Relaxed structures from a DFT study of HI adsorbed on Si-terminated Mo3Si(110)

They can include metastable forms and reference structures, such as a clean host or a free molecule. Learned potentials proposed many of the starting structures, and made any amorphous part.

A slab (HIMo48Si24), relaxed in rev-vdW-DF2 with the first 32 atoms held:
74
Lattice="11.9807 0 0 -3.9936 11.2955 0 0 0 25" pbc="T T F"
Si 5.99 0 6
Si 9.984 1.412 6
Si 1.997 2.824 6
Si 5.99 4.236 6
Si -1.997 5.648 6
Si 1.997 7.06 6
Si 5.99 8.472 6
Si -1.997 9.884 6
Mo 0.499 0.706 6.865
Mo 3.494 0.706 6.865
Mo -0.499 3.53 6.865
Mo 8.486 3.53 6.865
Mo 4.493 6.354 6.865
Mo 7.488 6.354 6.865
Mo 0.499 9.178 6.865
Mo 3.494 9.178 6.865
Mo 7.987 0.706 7.729
Mo 5.99 2.118 7.729
Mo 3.994 3.53 7.729
Mo 1.997 4.942 7.729
Mo 0 6.354 7.729
Mo -1.997 7.766 7.729
Mo 7.987 9.178 7.729
Mo 5.99 10.589 7.729
Mo 1.498 2.118 8.594
Mo 10.483 2.118 8.594
Mo 6.489 4.942 8.594
Mo 9.485 4.942 8.594
Mo 2.496 7.766 8.594
Mo 5.491 7.766 8.594
Mo -1.498 10.589 8.594
Mo 1.498 10.589 8.594
Si 0.005 0.013 9.439
Si 3.987 1.397 9.438
Si 7.99 2.826 9.448
Si -0.009 4.223 9.433
Si 4.006 5.656 9.439
Si 7.978 7.048 9.432
Si 0.009 8.485 9.434
Si 3.98 9.87 9.437
Mo 9.411 0.633 10.313
Mo 6.552 0.792 10.327
Mo 5.452 3.435 10.323
Mo 2.556 3.616 10.315
Mo 1.437 6.268 10.316
Mo -1.437 6.439 10.319
Mo -2.557 9.092 10.316
Mo 6.549 9.263 10.316
Mo 1.992 0.701 11.158
Mo 0.001 2.121 11.156
Mo 9.982 3.534 11.158
Mo 7.994 4.946 11.154
Mo 5.994 6.359 11.156
Mo 3.99 7.759 11.159
Mo 1.991 9.173 11.159
Mo -0.003 10.582 11.158
Mo 4.428 2.026 12.078
Mo 0.451 4.878 12.103
Mo 3.526 5.003 12.108
Mo 8.44 7.699 12.103
Mo -0.452 7.833 12.1
Mo 4.435 10.508 12.081
Mo 7.535 10.643 12.11
Mo 7.572 2.232 12.216
Si 6.04 0.07 12.686
Si 9.958 1.327 12.666
Si 2.038 2.884 12.685
Si 5.917 4.194 12.671
Si -1.955 5.707 12.69
Si 1.949 6.995 12.688
Si 6.031 8.533 12.685
Si -2.043 9.817 12.688
I 7.689 2.747 15.08
H 8.866 1.744 15.689

A slab (HIMo48Si24), relaxed in rev-vdW-DF2 with the first 32 atoms held:
74
Lattice="11.9807 0 0 -3.9936 11.2955 0 0 0 25" pbc="T T F"
Si 5.99 0 6
Si 9.984 1.412 6
Si 1.997 2.824 6
Si 5.99 4.236 6
Si -1.997 5.648 6
Si 1.997 7.06 6
Si 5.99 8.472 6
Si -1.997 9.884 6
Mo 0.499 0.706 6.865
Mo 3.494 0.706 6.865
Mo -0.499 3.53 6.865
Mo 8.486 3.53 6.865
Mo 4.493 6.354 6.865
Mo 7.488 6.354 6.865
Mo 0.499 9.178 6.865
Mo 3.494 9.178 6.865
Mo 7.987 0.706 7.729
Mo 5.99 2.118 7.729
Mo 3.994 3.53 7.729
Mo 1.997 4.942 7.729
Mo 0 6.354 7.729
Mo -1.997 7.766 7.729
Mo 7.987 9.178 7.729
Mo 5.99 10.589 7.729
Mo 1.498 2.118 8.594
Mo 10.483 2.118 8.594
Mo 6.489 4.942 8.594
Mo 9.485 4.942 8.594
Mo 2.496 7.766 8.594
Mo 5.491 7.766 8.594
Mo -1.498 10.589 8.594
Mo 1.498 10.589 8.594
Si 0.006 0.015 9.438
Si 3.988 1.399 9.439
Si 8.001 2.837 9.437
Si -0.009 4.223 9.434
Si 4.003 5.66 9.432
Si 7.975 7.051 9.439
Si 0.01 8.484 9.434
Si 3.991 9.882 9.448
Mo 9.423 0.62 10.326
Mo 6.564 0.779 10.313
Mo 5.431 3.445 10.316
Mo 2.558 3.615 10.316
Mo 1.437 6.268 10.319
Mo -1.437 6.44 10.316
Mo -2.556 9.092 10.315
Mo 6.528 9.272 10.323
Mo 2.002 0.711 11.158
Mo 0.003 2.126 11.158
Mo 9.99 3.535 11.159
Mo 7.991 4.948 11.159
Mo 5.987 6.348 11.156
Mo 3.987 7.762 11.154
Mo 1.999 9.174 11.158
Mo -0.001 10.587 11.156
Mo 4.446 2.064 12.11
Mo 7.546 2.199 12.08
Mo 0.452 4.875 12.101
Mo 3.541 5.008 12.103
Mo 8.455 7.705 12.108
Mo -0.451 7.83 12.103
Mo 7.553 10.682 12.077
Mo 4.409 10.475 12.217
Si 6.016 0.085 12.666
Si 9.934 1.342 12.685
Si 2.043 2.89 12.688
Si 5.949 4.175 12.685
Si -1.949 5.713 12.688
Si 1.956 7 12.69
Si 6.064 8.514 12.671
Si -2.038 9.824 12.685
I 4.297 9.967 15.082
H 3.122 10.974 15.69

A slab (HIMo48Si24), relaxed in rev-vdW-DF2 with the first 32 atoms held:
74
Lattice="11.9807 0 0 -3.9936 11.2955 0 0 0 25" pbc="T T F"
Si 5.99 0 6
Si 9.984 1.412 6
Si 1.997 2.824 6
Si 5.99 4.236 6
Si -1.997 5.648 6
Si 1.997 7.06 6
Si 5.99 8.472 6
Si -1.997 9.884 6
Mo 0.499 0.706 6.865
Mo 3.494 0.706 6.865
Mo -0.499 3.53 6.865
Mo 8.486 3.53 6.865
Mo 4.493 6.354 6.865
Mo 7.488 6.354 6.865
Mo 0.499 9.178 6.865
Mo 3.494 9.178 6.865
Mo 7.987 0.706 7.729
Mo 5.99 2.118 7.729
Mo 3.994 3.53 7.729
Mo 1.997 4.942 7.729
Mo 0 6.354 7.729
Mo -1.997 7.766 7.729
Mo 7.987 9.178 7.729
Mo 5.99 10.589 7.729
Mo 1.498 2.118 8.594
Mo 10.483 2.118 8.594
Mo 6.489 4.942 8.594
Mo 9.485 4.942 8.594
Mo 2.496 7.766 8.594
Mo 5.491 7.766 8.594
Mo -1.498 10.589 8.594
Mo 1.498 10.589 8.594
Si -0.001 -0.001 9.443
Si 3.991 1.396 9.434
Si 8.002 2.83 9.438
Si -0.011 4.222 9.435
Si 3.993 5.648 9.448
Si 7.978 7.051 9.438
Si 0.006 8.491 9.444
Si 3.986 9.871 9.439
Mo 9.445 0.612 10.325
Mo 6.559 0.784 10.318
Mo 5.445 3.44 10.305
Mo 1.431 6.282 10.303
Mo -1.44 6.443 10.31
Mo -2.563 9.111 10.321
Mo 6.541 9.265 10.317
Mo 2.542 3.596 10.352
Mo 1.993 0.709 11.124
Mo 0.005 2.106 11.146
Mo 9.989 3.527 11.161
Mo 7.983 4.931 11.157
Mo 5.986 6.349 11.158
Mo 3.991 7.765 11.159
Mo 1.992 9.175 11.164
Mo -0.006 10.597 11.17
Mo 8.43 7.681 12.048
Mo 4.449 2.062 12.072
Mo 7.534 2.181 12.11
Mo 0.459 4.883 12.066
Mo 3.547 5.02 12.056
Mo -0.468 7.827 12.116
Mo 4.443 10.512 12.104
Mo 7.578 10.729 12.164
Si 6.037 0.068 12.685
Si 9.932 1.351 12.696
Si 5.935 4.167 12.688
Si -1.951 5.71 12.678
Si 1.946 6.989 12.688
Si 6.049 8.553 12.684
Si -2.008 9.829 12.729
Si 1.999 2.82 12.823
H 1.811 2.535 14.293
I -3.347 10.73 14.901

A slab (HIMo48Si24), relaxed in rev-vdW-DF2 with the first 32 atoms held:
74
Lattice="11.9807 0 0 -3.9936 11.2955 0 0 0 25" pbc="T T F"
Si 5.99 0 6
Si 9.984 1.412 6
Si 1.997 2.824 6
Si 5.99 4.236 6
Si -1.997 5.648 6
Si 1.997 7.06 6
Si 5.99 8.472 6
Si -1.997 9.884 6
Mo 0.499 0.706 6.865
Mo 3.494 0.706 6.865
Mo -0.499 3.53 6.865
Mo 8.486 3.53 6.865
Mo 4.493 6.354 6.865
Mo 7.488 6.354 6.865
Mo 0.499 9.178 6.865
Mo 3.494 9.178 6.865
Mo 7.987 0.706 7.729
Mo 5.99 2.118 7.729
Mo 3.994 3.53 7.729
Mo 1.997 4.942 7.729
Mo 0 6.354 7.729
Mo -1.997 7.766 7.729
Mo 7.987 9.178 7.729
Mo 5.99 10.589 7.729
Mo 1.498 2.118 8.594
Mo 10.483 2.118 8.594
Mo 6.489 4.942 8.594
Mo 9.485 4.942 8.594
Mo 2.496 7.766 8.594
Mo 5.491 7.766 8.594
Mo -1.498 10.589 8.594
Mo 1.498 10.589 8.594
Si 0.001 0.003 9.448
Si 3.985 1.399 9.432
Si 7.998 2.833 9.439
Si -0.008 4.223 9.434
Si 4.003 5.661 9.434
Si 7.975 7.049 9.438
Si 0.004 8.486 9.439
Si 3.985 9.866 9.437
Mo 9.441 0.612 10.313
Mo 6.55 0.791 10.316
Mo 5.431 3.443 10.316
Mo 2.556 3.615 10.319
Mo 1.437 6.268 10.316
Mo -1.437 6.439 10.315
Mo -2.572 9.11 10.323
Mo 6.55 9.265 10.326
Mo 1.998 0.714 11.155
Mo 0.004 2.118 11.159
Mo 9.986 3.532 11.156
Mo 7.984 4.936 11.158
Mo 5.984 6.348 11.158
Mo 3.991 7.759 11.159
Mo 1.992 9.172 11.159
Mo 0.004 10.595 11.156
Mo 4.446 2.052 12.103
Mo 7.523 2.18 12.11
Mo 0.455 4.875 12.103
Mo 3.542 5.009 12.1
Mo 8.421 7.674 12.077
Mo -0.452 7.816 12.108
Mo 4.436 10.508 12.08
Mo 7.567 10.707 12.216
Si 6.034 0.059 12.685
Si 9.913 1.359 12.666
Si 2.039 2.883 12.69
Si 5.943 4.17 12.688
Si -1.954 5.707 12.685
Si 1.951 6.993 12.688
Si 6.04 8.542 12.685
Si -2.012 9.8 12.671
I 8.016 10.987 15.081
H 10.667 0.457 15.691
